Relaxed structures: P63/mmc La(0001) on P42/mnm CrO2(110)

6 cells of La(0001) on 4 of CrO2(110), with [1-100] along [1-10]; the film is strained by +3.6% and −4.1% in the plane and +0.2% along its normal. The learned potential PET-MAD placed the film on the substrate, for up to three pairs of terminations. DFT then relaxed up to 6 Å on each side of the interface, with the rest of the substrate held and the rest of the film rigid, and the same atoms of each slab alone.

The strained slab of P63/mmc La(0001) alone (La24), relaxed in r2SCAN+rVV10:
24
Lattice="0 6.2314 0 -11.6566 0 0 0 0 22.4" pbc="T T F"
La -9.19 0.68 6.81
La -3.36 3.8 6.817
La -5.31 0.671 6.854
La -1.421 0.671 6.859
La -11.135 3.79 6.863
La -7.249 3.79 6.875
La -3.376 1.662 9.641
La -11.133 1.66 9.672
La -7.255 1.651 9.672
La -9.201 4.777 9.651
La -5.302 4.781 9.678
La -1.427 4.772 9.682
La -9.194 0.877 12.762
La -5.309 0.877 12.762
La -1.423 0.877 12.762
La -11.137 3.992 12.762
La -7.252 3.992 12.762
La -3.366 3.992 12.762
La -9.192 2.985 15.54
La -5.306 2.985 15.54
La -1.421 2.985 15.54
La -11.135 6.1 15.54
La -7.249 6.1 15.54
La -3.363 6.1 15.54
